Relaxed structures from a DFT study of Ir on Mo's site in free-standing monolayer 2H-MoSe2

They can include metastable forms and reference structures, such as a clean host or a free molecule. Learned potentials proposed many of the starting structures, and made any amorphous part.

A slab (IrMo35Se72, net moment 1 μB), relaxed in HSE06:
108
Lattice="19.6876 0 0 -9.8438 17.05 0 0 0 19" pbc="T T F"
Se 6.564 1.897 7.847
Se 9.834 1.9 7.848
Se 16.34 1.934 7.836
Se 1.624 4.728 7.84
Se 8.195 4.743 7.849
Se 11.471 4.747 7.849
Se -1.658 4.759 7.822
Se -3.285 7.587 7.845
Se 3.276 7.571 7.85
Se 6.557 7.582 7.847
Se 13.116 7.591 7.847
Se -4.91 10.413 7.848
Se -1.631 10.415 7.848
Se 1.643 10.416 7.847
Se 11.482 10.427 7.847
Se -6.512 13.23 7.843
Se -3.252 13.249 7.844
Se 0.01 13.257 7.848
Se 6.539 13.267 7.814
Se -8.061 16.026 7.799
Se -4.87 16.089 7.85
Se -1.622 16.1 7.848
Se 1.641 16.104 7.846
Se 4.918 16.109 7.829
Se -0.057 1.832 7.938
Se 3.277 1.894 7.854
Se 13.095 1.899 7.852
Se 4.914 4.734 7.854
Se 14.746 4.764 7.852
Se -0.003 7.572 7.855
Se 9.836 7.589 7.85
Se 4.918 10.419 7.851
Se 8.198 10.433 7.854
Se 3.283 13.266 7.856
Se 9.859 13.282 7.864
Se 8.312 16.198 7.98
Mo 6.589 0.002 9.5
Mo 9.849 0.003 9.5
Mo 16.317 0.078 9.5
Mo 4.922 2.834 9.5
Mo 8.195 2.847 9.499
Mo 1.637 2.859 9.5
Mo 11.463 2.852 9.499
Mo 14.723 2.868 9.5
Mo 17.922 2.911 9.5
Mo -3.282 5.705 9.499
Mo -0.01 5.668 9.5
Mo 3.264 5.675 9.499
Mo 6.555 5.689 9.499
Mo 9.833 5.693 9.499
Mo 13.107 5.703 9.499
Mo -4.923 8.528 9.499
Mo -1.645 8.526 9.499
Mo 1.64 8.524 9.499
Mo 4.917 8.522 9.499
Mo 8.194 8.534 9.499
Mo 11.479 8.537 9.499
Mo -6.549 11.355 9.5
Mo -3.268 11.361 9.5
Mo 0.007 11.363 9.5
Mo 3.278 11.364 9.499
Mo 6.551 11.384 9.499
Mo 9.848 11.373 9.499
Mo -8.125 14.188 9.5
Mo -4.883 14.189 9.5
Mo -1.626 14.204 9.5
Mo 1.638 14.213 9.5
Mo 4.932 14.22 9.499
Mo 8.139 14.158 9.499
Ir -9.519 16.981 9.5
Mo -6.513 17.026 9.5
Mo 3.275 17.042 9.5
Se 8.312 16.197 11.019
Se -0.057 1.832 11.062
Se 3.278 1.894 11.146
Se 13.095 1.899 11.147
Se 4.915 4.735 11.145
Se 8.195 4.743 11.149
Se 11.471 4.748 11.15
Se 14.745 4.764 11.147
Se -0.003 7.572 11.144
Se 3.276 7.572 11.149
Se 9.836 7.589 11.148
Se 4.918 10.419 11.148
Se 8.198 10.433 11.144
Se 3.283 13.266 11.142
Se 9.859 13.281 11.135
Se 6.565 1.897 11.153
Se 9.834 1.9 11.151
Se 16.339 1.935 11.164
Se 1.624 4.728 11.16
Se -1.658 4.759 11.177
Se -3.286 7.587 11.154
Se 6.557 7.582 11.151
Se 13.116 7.591 11.151
Se -4.91 10.413 11.151
Se -1.631 10.415 11.152
Se 1.643 10.416 11.152
Se 11.482 10.426 11.151
Se -6.512 13.229 11.156
Se -3.252 13.249 11.156
Se 0.01 13.257 11.152
Se 6.539 13.266 11.184
Se -8.061 16.026 11.201
Se -4.87 16.089 11.151
Se -1.622 16.1 11.152
Se 1.641 16.104 11.153
Se 4.918 16.109 11.17

A slab (IrMo35Se72, net moment 1 μB), relaxed in HSE06:
108
Lattice="19.6876 0 0 -9.8438 17.05 0 0 0 19" pbc="T T F"
Se 3.347 1.935 7.835
Se 9.856 1.898 7.848
Se 13.128 1.894 7.847
Se 1.644 4.736 7.831
Se 8.216 4.744 7.849
Se -1.628 4.755 7.815
Se 3.278 7.578 7.847
Se 6.568 7.585 7.849
Se 9.85 7.583 7.85
Se 13.128 7.582 7.848
Se -1.649 10.421 7.847
Se 1.628 10.414 7.848
Se 4.906 10.406 7.848
Se 8.2 10.418 7.847
Se 3.252 13.244 7.844
Se 6.521 13.224 7.85
Se -6.566 13.282 7.84
Se -0.013 13.257 7.848
Se 8.061 16.019 7.798
Se -4.898 16.109 7.824
Se -1.635 16.104 7.846
Se 1.625 16.098 7.848
Se 4.865 16.076 7.844
Se 6.593 1.9 7.853
Se 16.413 1.872 7.864
Se 11.494 4.74 7.851
Se 14.777 4.735 7.854
Se 4.937 4.762 7.853
Se -3.283 7.582 7.851
Se 0 7.575 7.857
Se -4.928 10.43 7.851
Se 11.483 10.429 7.854
Se -3.29 13.269 7.856
Se 9.841 13.266 7.853
Se -8.233 16.186 7.939
Se 0.024 1.753 7.98
Mo 9.843 0.001 9.5
Mo 3.399 0.079 9.5
Mo 8.226 2.85 9.5
Mo 11.494 2.842 9.5
Mo 14.766 2.836 9.499
Mo -1.655 2.924 9.5
Mo 1.751 2.878 9.5
Mo 4.962 2.868 9.5
Mo -3.264 5.686 9.5
Mo 0.001 5.67 9.5
Mo 3.273 5.694 9.5
Mo 6.579 5.699 9.5
Mo 9.854 5.689 9.5
Mo 13.134 5.689 9.499
Mo -4.926 8.533 9.5
Mo -1.645 8.53 9.5
Mo 1.642 8.526 9.5
Mo 4.917 8.52 9.5
Mo 8.208 8.531 9.5
Mo 11.489 8.53 9.5
Mo 6.547 11.344 9.5
Mo -6.565 11.388 9.5
Mo -3.286 11.37 9.5
Mo -0.011 11.365 9.5
Mo 3.265 11.358 9.5
Mo 9.833 11.372 9.5
Mo -8.191 14.205 9.5
Mo -4.935 14.227 9.5
Mo -1.642 14.214 9.5
Mo 1.625 14.201 9.5
Mo 4.881 14.186 9.5
Mo 8.154 14.179 9.5
Ir 9.616 16.804 9.5
Mo -3.266 17.042 9.5
Mo 3.26 17.046 9.5
Mo 6.503 16.993 9.5
Se 0.024 1.753 11.02
Se 6.594 1.9 11.147
Se 16.413 1.872 11.135
Se 11.495 4.74 11.148
Se 14.776 4.735 11.145
Se 4.937 4.762 11.148
Se -3.283 7.582 11.148
Se -0.001 7.575 11.143
Se 9.85 7.583 11.149
Se -4.929 10.429 11.149
Se 11.483 10.428 11.146
Se -3.29 13.268 11.144
Se 9.841 13.266 11.147
Se -8.234 16.186 11.062
Se 3.347 1.935 11.165
Se 9.856 1.898 11.152
Se 13.129 1.895 11.152
Se 1.643 4.737 11.17
Se 8.216 4.744 11.15
Se -1.628 4.755 11.185
Se 3.278 7.578 11.153
Se 6.568 7.585 11.151
Se 13.128 7.582 11.151
Se -1.649 10.421 11.153
Se 1.627 10.414 11.152
Se 4.906 10.406 11.152
Se 8.2 10.418 11.153
Se 3.252 13.244 11.156
Se 6.521 13.224 11.15
Se -6.566 13.281 11.16
Se -0.013 13.257 11.152
Se 8.061 16.019 11.202
Se -4.898 16.109 11.177
Se -1.634 16.104 11.154
Se 1.625 16.098 11.152
Se 4.865 16.077 11.156

A slab (IrMo35Se72, charge -1), relaxed in HSE06:
108
Lattice="19.6876 0 0 -9.8438 17.05 0 0 0 19" pbc="T T F"
Se 7.947 16.048 7.585
Se 13.077 1.908 7.828
Se 16.346 1.964 7.792
Se 11.465 4.759 7.845
Se 14.746 4.775 7.842
Se -3.278 7.58 7.85
Se 9.838 7.601 7.847
Se 13.116 7.606 7.846
Se 4.916 10.411 7.84
Se 8.216 10.453 7.84
Se 11.493 10.457 7.846
Se 3.254 13.245 7.822
Se 6.525 13.253 7.786
Se 9.89 13.349 7.841
Se 1.611 16.096 7.834
Se 4.831 16.107 7.77
Se 6.555 1.892 7.899
Se 9.821 1.9 7.86
Se -1.642 4.729 7.854
Se 1.625 4.663 7.896
Se 4.911 4.711 7.893
Se 8.189 4.743 7.868
Se 0.004 7.543 7.873
Se 3.275 7.547 7.869
Se 6.559 7.582 7.857
Se -4.904 10.424 7.857
Se -1.629 10.403 7.859
Se 1.639 10.396 7.851
Se -3.25 13.249 7.876
Se 0.001 13.244 7.855
Se -6.511 13.275 7.907
Se -4.848 16.088 7.912
Se -1.624 16.094 7.876
Se 3.276 1.848 7.972
Se -8.076 16.104 7.961
Se -0.095 1.683 8.068
Mo 16.294 0.065 9.369
Mo 4.899 14.217 9.439
Mo 8.159 14.271 9.369
Mo 8.202 2.851 9.525
Mo 11.461 2.86 9.493
Mo 14.714 2.865 9.471
Mo 17.914 2.873 9.524
Mo -3.284 5.697 9.501
Mo -0.004 5.652 9.53
Mo 3.269 5.663 9.533
Mo 6.558 5.696 9.52
Mo 9.835 5.707 9.501
Mo 13.105 5.712 9.492
Mo -4.918 8.53 9.5
Mo -1.639 8.513 9.509
Mo 1.642 8.512 9.511
Mo 4.92 8.527 9.503
Mo 8.203 8.553 9.494
Mo 11.477 8.559 9.495
Mo -6.542 11.357 9.513
Mo -3.258 11.352 9.517
Mo 0.011 11.351 9.506
Mo 3.278 11.361 9.488
Mo 6.555 11.384 9.475
Mo 9.855 11.423 9.484
Mo -1.612 14.192 9.524
Mo 1.639 14.203 9.491
Mo 0.01 17.048 9.511
Mo 3.238 17.046 9.473
Mo 1.605 2.829 9.593
Mo 4.937 2.837 9.568
Mo -4.846 14.192 9.557
Mo -8.125 14.251 9.57
Mo -6.428 16.968 9.634
Mo -3.224 17.043 9.553
Ir 0.584 0.052 9.796
Se 8.309 16.268 10.854
Se 13.095 1.898 11.128
Se 16.312 1.874 11.119
Se 14.739 4.75 11.133
Se 11.475 4.756 11.144
Se 9.839 7.609 11.145
Se 13.112 7.599 11.144
Se 4.929 10.439 11.138
Se 8.208 10.468 11.128
Se 11.468 10.453 11.148
Se 3.297 13.267 11.125
Se 6.575 13.325 11.077
Se 9.782 13.353 11.107
Se 4.921 16.116 11.087
Se -0.069 1.922 11.228
Se 3.308 1.893 11.23
Se 6.595 1.901 11.2
Se 9.853 1.902 11.159
Se -1.677 4.743 11.186
Se 1.632 4.736 11.205
Se 4.927 4.753 11.187
Se 8.208 4.759 11.163
Se -3.288 7.577 11.155
Se -0.001 7.563 11.161
Se 3.284 7.578 11.162
Se 6.569 7.606 11.154
Se -4.906 10.404 11.161
Se -1.62 10.399 11.162
Se 1.655 10.412 11.153
Se -6.503 13.212 11.184
Se -3.221 13.222 11.191
Se 0.033 13.242 11.16
Se -1.579 16.086 11.183
Se 1.652 16.094 11.15
Se -4.768 16.056 11.25
Se -7.917 15.959 11.415

A slab (IrMo35Se72, charge -1), relaxed in HSE06:
108
Lattice="19.6876 0 0 -9.8438 17.05 0 0 0 19" pbc="T T F"
Se 3.34 1.914 7.842
Se 9.841 1.898 7.849
Se 16.344 1.913 7.844
Se -1.64 4.711 7.832
Se 1.635 4.711 7.832
Se 3.275 7.572 7.85
Se 6.563 7.594 7.85
Se -4.915 10.417 7.85
Se -1.638 10.405 7.848
Se 1.633 10.405 7.848
Se 4.91 10.417 7.849
Se -0.003 13.246 7.847
Se -6.538 13.259 7.843
Se 6.533 13.259 7.843
Se -4.853 16.087 7.819
Se -1.622 16.093 7.845
Se 1.617 16.093 7.845
Se 4.848 16.086 7.819
Se 6.586 1.897 7.855
Se 13.097 1.896 7.855
Se 8.205 4.749 7.852
Se 11.479 4.749 7.852
Se 4.929 4.759 7.853
Se 14.754 4.759 7.854
Se -3.28 7.572 7.85
Se -0.002 7.551 7.861
Se 9.842 7.596 7.852
Se 13.12 7.594 7.85
Se 8.2 10.441 7.853
Se 11.482 10.441 7.854
Se -3.267 13.25 7.853
Se 3.262 13.249 7.853
Se 9.842 13.297 7.861
Se -8.094 16.123 7.874
Se 8.088 16.122 7.874
Se -0.003 1.671 8.02
Mo 3.459 0.052 9.5
Mo 16.223 0.051 9.5
Mo 1.733 2.855 9.5
Mo 4.953 2.866 9.5
Mo 8.214 2.852 9.5
Mo 11.469 2.851 9.5
Mo 14.731 2.865 9.5
Mo 17.95 2.855 9.5
Mo -0.002 5.641 9.5
Mo -3.269 5.684 9.5
Mo 3.265 5.684 9.5
Mo 6.568 5.704 9.5
Mo 9.842 5.7 9.5
Mo 13.115 5.704 9.5
Mo -4.92 8.527 9.5
Mo -1.644 8.516 9.5
Mo 1.639 8.516 9.5
Mo 4.915 8.526 9.5
Mo 8.201 8.545 9.5
Mo 11.482 8.545 9.5
Mo -6.55 11.373 9.5
Mo -3.273 11.356 9.5
Mo -0.003 11.354 9.5
Mo 3.268 11.355 9.5
Mo 6.545 11.372 9.5
Mo 9.841 11.393 9.5
Mo -8.147 14.207 9.5
Mo -4.9 14.208 9.5
Mo -1.629 14.2 9.5
Mo 1.623 14.2 9.5
Mo 4.895 14.208 9.5
Mo 8.142 14.207 9.5
Ir 9.84 16.67 9.5
Mo -3.248 17.031 9.5
Mo -0.003 17.047 9.5
Mo 3.243 17.03 9.5
Se -0.003 1.67 10.98
Se 6.586 1.897 11.145
Se 13.097 1.896 11.145
Se 8.205 4.749 11.148
Se 11.479 4.749 11.148
Se 4.929 4.759 11.147
Se 14.755 4.759 11.147
Se -0.002 7.551 11.139
Se 6.563 7.594 11.15
Se 9.841 7.596 11.148
Se 13.12 7.594 11.15
Se 8.2 10.441 11.146
Se 11.482 10.442 11.146
Se -3.267 13.25 11.147
Se 3.262 13.249 11.147
Se 9.842 13.297 11.138
Se -8.094 16.123 11.126
Se 8.088 16.122 11.126
Se 3.34 1.914 11.157
Se 9.841 1.898 11.151
Se 16.344 1.913 11.157
Se -1.639 4.711 11.168
Se 1.635 4.711 11.167
Se -3.28 7.572 11.15
Se 3.275 7.572 11.15
Se -4.915 10.417 11.151
Se -1.638 10.405 11.152
Se 1.633 10.405 11.152
Se 4.91 10.417 11.15
Se -0.003 13.246 11.153
Se -6.538 13.259 11.157
Se 6.533 13.259 11.157
Se -4.853 16.087 11.18
Se -1.623 16.093 11.155
Se 1.617 16.093 11.155
Se 4.848 16.086 11.181

A slab (IrMo35Se72, charge -2, net moment 1 μB), relaxed in HSE06:
108
Lattice="19.6876 0 0 -9.8438 17.05 0 0 0 19" pbc="T T F"
Se -1.641 4.814 7.806
Se 1.634 4.789 7.826
Se -3.28 7.596 7.848
Se 3.279 7.594 7.849
Se -4.903 10.404 7.848
Se -1.633 10.426 7.845
Se 1.636 10.428 7.846
Se 4.91 10.418 7.849
Se -6.488 13.205 7.805
Se 6.514 13.248 7.807
Se -3.257 13.25 7.85
Se 0 13.258 7.846
Se -1.636 16.097 7.848
Se 1.628 16.097 7.849
Se 4.884 16.073 7.806
Se -0.021 1.942 7.893
Se 3.272 1.891 7.86
Se 6.557 1.89 7.855
Se 9.84 1.893 7.852
Se 13.123 1.885 7.857
Se 16.414 1.901 7.872
Se 4.911 4.74 7.857
Se 8.198 4.735 7.854
Se 11.485 4.733 7.855
Se 14.77 4.743 7.856
Se 0.001 7.608 7.852
Se 6.558 7.579 7.851
Se 9.841 7.579 7.855
Se 13.126 7.576 7.85
Se 8.193 10.423 7.856
Se 11.49 10.415 7.854
Se 3.263 13.256 7.853
Se 9.844 13.262 7.87
Se -8.142 16.01 7.857
Se -4.901 16.085 7.852
Se 8.305 16.173 8.005
Ir 0.259 0.07 9.499
Mo 4.919 2.843 9.501
Mo 8.2 2.839 9.501
Mo 11.479 2.836 9.5
Mo 14.755 2.85 9.499
Mo -1.687 3.009 9.499
Mo 1.673 2.956 9.5
Mo -3.269 5.716 9.5
Mo -0.009 5.721 9.501
Mo 3.268 5.71 9.501
Mo 6.557 5.686 9.501
Mo 9.841 5.682 9.5
Mo 13.125 5.688 9.5
Mo -4.917 8.524 9.501
Mo -1.642 8.546 9.501
Mo 1.643 8.546 9.501
Mo 4.917 8.53 9.5
Mo 8.195 8.525 9.5
Mo 11.489 8.521 9.5
Mo -6.529 11.349 9.5
Mo -3.265 11.359 9.501
Mo 0 11.37 9.501
Mo 3.269 11.363 9.5
Mo 6.533 11.374 9.499
Mo 9.845 11.351 9.499
Mo -8.076 14.073 9.499
Mo 8.107 14.115 9.498
Mo -4.896 14.178 9.5
Mo -1.628 14.205 9.501
Mo 1.625 14.206 9.5
Mo 4.901 14.202 9.499
Mo -6.524 17.026 9.5
Mo -3.269 17.036 9.501
Mo -0.006 17.046 9.5
Mo 3.269 17.021 9.499
Mo 6.429 17.024 9.498
Se 8.305 16.173 10.991
Se -0.022 1.94 11.105
Se 3.271 1.891 11.141
Se 6.557 1.89 11.146
Se 9.841 1.893 11.149
Se 13.124 1.884 11.142
Se 16.414 1.9 11.125
Se 4.911 4.74 11.145
Se 8.198 4.735 11.147
Se 11.485 4.733 11.146
Se 14.77 4.742 11.144
Se 0.001 7.608 11.149
Se 6.558 7.58 11.149
Se 9.841 7.579 11.146
Se 8.193 10.424 11.142
Se 11.49 10.415 11.146
Se 3.265 13.256 11.146
Se 9.843 13.263 11.127
Se -8.143 16.01 11.141
Se -4.902 16.085 11.149
Se -1.641 4.813 11.195
Se 1.634 4.788 11.175
Se -3.28 7.595 11.153
Se 3.279 7.594 11.152
Se 13.126 7.576 11.15
Se -4.903 10.404 11.153
Se -1.633 10.426 11.157
Se 1.637 10.428 11.156
Se 4.91 10.419 11.151
Se -6.489 13.205 11.194
Se 6.515 13.249 11.19
Se -3.257 13.251 11.152
Se 0.001 13.259 11.155
Se -1.636 16.097 11.154
Se 1.629 16.098 11.151
Se 4.886 16.073 11.191

A slab (IrMo35Se72, charge +2, net moment 1 μB), relaxed in rev-vdW-DF2:
108
Lattice="19.8217 0 0 -9.9108 17.1661 0 0 0 19" pbc="T T F"
Se 3.309 1.901 7.824
Se 6.612 1.91 7.822
Se 9.903 1.912 7.822
Se 13.191 1.916 7.824
Se 16.471 1.935 7.812
Se -1.66 4.782 7.803
Se 1.643 4.752 7.821
Se 4.957 4.763 7.827
Se 8.256 4.771 7.824
Se 11.551 4.775 7.824
Se 14.847 4.785 7.824
Se -3.308 7.627 7.826
Se 0.003 7.62 7.831
Se 3.308 7.618 7.829
Se 6.609 7.628 7.823
Se 9.907 7.63 7.824
Se 13.207 7.633 7.823
Se -4.95 10.482 7.826
Se -1.644 10.483 7.826
Se 1.661 10.485 7.826
Se 4.967 10.492 7.828
Se 8.265 10.491 7.826
Se 11.563 10.485 7.822
Se -6.58 13.329 7.822
Se -3.287 13.342 7.824
Se 0.01 13.349 7.826
Se 9.919 13.349 7.823
Se 3.313 13.354 7.83
Se 6.617 13.367 7.82
Se -8.179 16.166 7.803
Se -4.922 16.2 7.822
Se -1.642 16.212 7.826
Se 1.652 16.217 7.826
Se 4.94 16.213 7.802
Se -0.04 1.859 7.891
Se 8.281 16.271 7.89
Mo 6.617 0.006 9.501
Mo 9.912 0.007 9.5
Mo 13.216 0.005 9.499
Mo 16.434 0.048 9.5
Mo 1.657 2.852 9.5
Mo 4.959 2.852 9.501
Mo 8.255 2.864 9.5
Mo 11.547 2.868 9.5
Mo 14.835 2.879 9.5
Mo 18.086 2.91 9.5
Mo -0.008 5.7 9.5
Mo 3.298 5.702 9.501
Mo 6.606 5.722 9.501
Mo 9.904 5.726 9.5
Mo 13.201 5.732 9.5
Mo 16.514 5.718 9.5
Mo -1.653 8.575 9.5
Mo 1.658 8.575 9.5
Mo 4.964 8.578 9.5
Mo 8.258 8.584 9.5
Mo 11.558 8.585 9.5
Mo 14.86 8.578 9.5
Mo -3.298 11.438 9.5
Mo 0.008 11.439 9.5
Mo 3.314 11.443 9.5
Mo 9.92 11.445 9.5
Mo 13.215 11.433 9.5
Mo 6.622 11.459 9.5
Mo -8.227 14.294 9.5
Mo -4.938 14.295 9.5
Mo -1.643 14.303 9.5
Mo 1.658 14.31 9.5
Mo 4.971 14.323 9.499
Mo 8.27 14.304 9.5
Ir -9.74 17.068 9.501
Mo -6.582 17.144 9.501
Se -0.04 1.86 11.11
Se 8.281 16.27 11.11
Se 3.309 1.901 11.177
Se 6.613 1.909 11.179
Se 9.904 1.912 11.178
Se 13.191 1.916 11.176
Se 16.47 1.935 11.188
Se -1.661 4.782 11.198
Se 1.642 4.752 11.18
Se 4.957 4.763 11.175
Se 8.256 4.771 11.176
Se 11.551 4.775 11.176
Se 14.847 4.784 11.176
Se -3.308 7.627 11.174
Se 0.003 7.62 11.17
Se 3.308 7.618 11.172
Se 6.609 7.628 11.178
Se 9.907 7.63 11.176
Se 13.207 7.633 11.178
Se -4.95 10.482 11.175
Se -1.644 10.483 11.174
Se 1.661 10.485 11.174
Se 4.967 10.492 11.172
Se 8.264 10.491 11.174
Se 11.563 10.485 11.179
Se -6.58 13.329 11.179
Se -3.287 13.342 11.177
Se 0.01 13.349 11.174
Se 9.918 13.35 11.177
Se 3.313 13.354 11.169
Se 6.617 13.368 11.18
Se -8.179 16.166 11.198
Se -4.922 16.2 11.179
Se -1.642 16.212 11.175
Se 1.652 16.217 11.174
Se 4.94 16.213 11.197

A slab (IrMo35Se72, charge +1), relaxed in rev-vdW-DF2:
108
Lattice="19.8217 0 0 -9.9108 17.1661 0 0 0 19" pbc="T T F"
Se 6.648 1.917 7.828
Se 9.926 1.91 7.825
Se 13.213 1.904 7.822
Se 16.522 1.888 7.828
Se 3.396 1.96 7.802
Se -1.63 4.73 7.822
Se 1.671 4.769 7.8
Se 4.984 4.799 7.827
Se 8.278 4.779 7.825
Se 11.573 4.772 7.826
Se 14.873 4.756 7.829
Se -3.304 7.612 7.831
Se -0.002 7.609 7.834
Se 3.306 7.629 7.824
Se 6.617 7.641 7.825
Se 9.919 7.637 7.826
Se 13.216 7.631 7.825
Se -4.972 10.499 7.831
Se -1.666 10.482 7.827
Se 1.636 10.479 7.827
Se 4.941 10.479 7.825
Se 8.256 10.491 7.822
Se 11.555 10.503 7.83
Se -0.018 13.344 7.827
Se 3.273 13.334 7.822
Se 6.562 13.316 7.824
Se -6.63 13.39 7.823
Se -3.322 13.36 7.835
Se 9.896 13.365 7.829
Se 8.122 16.133 7.768
Se -4.946 16.228 7.801
Se -1.652 16.215 7.824
Se 1.634 16.206 7.825
Se 4.902 16.191 7.824
Se 0.074 1.806 7.922
Se -8.31 16.326 7.922
Mo 9.909 0.002 9.5
Mo 13.192 0 9.5
Mo 3.409 0.103 9.5
Mo 14.868 2.841 9.5
Mo 18.18 2.832 9.499
Mo 1.794 2.901 9.499
Mo 5.011 2.893 9.5
Mo 8.289 2.872 9.5
Mo 11.575 2.862 9.5
Mo -3.287 5.692 9.499
Mo 0.014 5.686 9.499
Mo 3.306 5.729 9.5
Mo 6.632 5.742 9.5
Mo 9.925 5.73 9.5
Mo 13.223 5.722 9.5
Mo -1.657 8.571 9.5
Mo 1.652 8.573 9.5
Mo 4.956 8.58 9.5
Mo 8.266 8.593 9.5
Mo 11.567 8.59 9.5
Mo 14.861 8.58 9.5
Mo -3.317 11.445 9.5
Mo -0.015 11.436 9.5
Mo 3.288 11.433 9.5
Mo 6.596 11.425 9.5
Mo -6.625 11.473 9.5
Mo 9.895 11.455 9.5
Mo -4.98 14.335 9.5
Mo -1.661 14.311 9.5
Mo 1.635 14.297 9.5
Mo 4.919 14.284 9.5
Mo 8.201 14.295 9.5
Mo 11.543 14.329 9.5
Ir 9.624 17 9.5
Mo 6.57 17.12 9.5
Mo -3.296 17.164 9.5
Se 0.073 1.806 11.077
Se -8.31 16.327 11.077
Se 6.648 1.917 11.173
Se 9.926 1.91 11.176
Se 13.214 1.905 11.178
Se 16.523 1.888 11.171
Se 3.395 1.961 11.197
Se -1.63 4.73 11.177
Se 1.67 4.769 11.199
Se 4.984 4.799 11.172
Se 8.278 4.779 11.175
Se 11.573 4.772 11.174
Se 14.873 4.756 11.17
Se -3.304 7.611 11.169
Se -0.002 7.609 11.165
Se 3.305 7.628 11.176
Se 6.617 7.64 11.176
Se 9.919 7.636 11.174
Se 13.217 7.63 11.175
Se -4.971 10.499 11.169
Se -1.666 10.482 11.173
Se 1.636 10.478 11.173
Se 4.941 10.478 11.175
Se 8.256 10.491 11.179
Se 11.555 10.502 11.171
Se -0.018 13.344 11.174
Se 3.273 13.334 11.178
Se 6.562 13.316 11.177
Se -6.63 13.39 11.178
Se -3.322 13.36 11.166
Se 9.896 13.365 11.172
Se 8.122 16.134 11.232
Se -4.946 16.228 11.199
Se -1.652 16.215 11.176
Se 1.634 16.206 11.175
Se 4.903 16.191 11.176

A slab (IrMo35Se72, net moment 1 μB), relaxed in rev-vdW-DF2:
108
Lattice="19.8217 0 0 -9.9108 17.1661 0 0 0 19" pbc="T T F"
Se 3.371 1.944 7.808
Se 6.637 1.909 7.83
Se 9.922 1.907 7.827
Se 13.215 1.904 7.824
Se 16.524 1.898 7.833
Se -1.636 4.763 7.809
Se 1.661 4.771 7.803
Se 4.973 4.79 7.831
Se 8.271 4.773 7.828
Se 11.571 4.769 7.829
Se 14.875 4.762 7.834
Se -3.301 7.623 7.83
Se 0.002 7.619 7.836
Se 3.305 7.628 7.826
Se 6.614 7.636 7.827
Se 9.918 7.633 7.829
Se 13.219 7.63 7.827
Se -4.958 10.493 7.83
Se -1.657 10.485 7.826
Se 1.643 10.482 7.827
Se 4.945 10.48 7.827
Se 8.258 10.489 7.824
Se 11.564 10.498 7.833
Se -0.01 13.344 7.827
Se 3.278 13.335 7.821
Se 6.572 13.323 7.828
Se -6.602 13.365 7.808
Se -3.31 13.355 7.835
Se 9.906 13.357 7.832
Se 8.125 16.132 7.757
Se -4.947 16.216 7.802
Se -1.65 16.211 7.825
Se 1.639 16.206 7.827
Se 4.915 16.193 7.828
Se 0.043 1.807 7.936
Se -8.324 16.295 7.936
Mo 3.407 0.081 9.5
Mo 14.866 2.847 9.501
Mo -1.666 2.894 9.5
Mo 1.777 2.908 9.5
Mo 4.995 2.881 9.5
Mo 8.281 2.866 9.5
Mo 11.572 2.86 9.501
Mo -3.284 5.712 9.501
Mo 0.008 5.698 9.501
Mo 3.297 5.73 9.501
Mo 6.624 5.735 9.501
Mo 9.921 5.726 9.501
Mo 13.222 5.723 9.501
Mo -4.955 8.581 9.501
Mo -1.653 8.58 9.501
Mo 1.656 8.579 9.501
Mo 4.955 8.579 9.501
Mo 8.264 8.588 9.501
Mo 11.569 8.586 9.501
Mo -3.305 11.441 9.501
Mo -0.007 11.438 9.501
Mo 3.292 11.435 9.501
Mo 6.598 11.427 9.501
Mo 9.901 11.447 9.5
Mo -6.604 11.463 9.5
Mo -8.236 14.272 9.5
Mo -4.97 14.321 9.5
Mo -1.652 14.307 9.5
Mo 1.64 14.296 9.5
Mo 4.921 14.283 9.5
Mo 8.216 14.284 9.5
Ir 9.632 17.002 9.5
Mo 6.57 17.137 9.5
Mo -3.298 17.154 9.5
Mo -0.002 17.164 9.5
Mo 3.286 17.164 9.5
Se 0.043 1.807 11.064
Se -8.324 16.295 11.064
Se 3.371 1.944 11.192
Se 6.636 1.909 11.17
Se 9.922 1.907 11.174
Se 13.215 1.904 11.177
Se 16.524 1.898 11.168
Se -1.636 4.763 11.192
Se 1.661 4.771 11.199
Se 4.973 4.789 11.17
Se 8.271 4.773 11.173
Se 11.571 4.769 11.172
Se 14.875 4.762 11.168
Se -3.301 7.623 11.172
Se 0.002 7.619 11.166
Se 3.305 7.628 11.176
Se 6.614 7.635 11.174
Se 9.918 7.633 11.172
Se 13.219 7.63 11.175
Se -4.958 10.493 11.171
Se -1.657 10.486 11.175
Se 1.643 10.482 11.175
Se 4.945 10.48 11.174
Se 8.258 10.489 11.177
Se 11.564 10.498 11.167
Se -0.01 13.345 11.174
Se 3.278 13.335 11.179
Se 6.572 13.323 11.173
Se -6.602 13.365 11.192
Se -3.31 13.356 11.165
Se 9.906 13.358 11.168
Se 8.125 16.133 11.243
Se -4.947 16.216 11.198
Se -1.65 16.211 11.175
Se 1.639 16.206 11.174
Se 4.915 16.193 11.173
